Relaxed crystal structures

Lu2FeCo2 (Immm), relaxed in r2SCAN:
{"group": "Immm", "cell": {"a": 3.94, "b": 5.166, "c": 8.281}, "sites": [["Lu", "4i", 0, 0, 0.2972], ["Fe", "2b", 0, 0.5, 0.5], ["Co", "4g", 0, 0.271, 0]]}
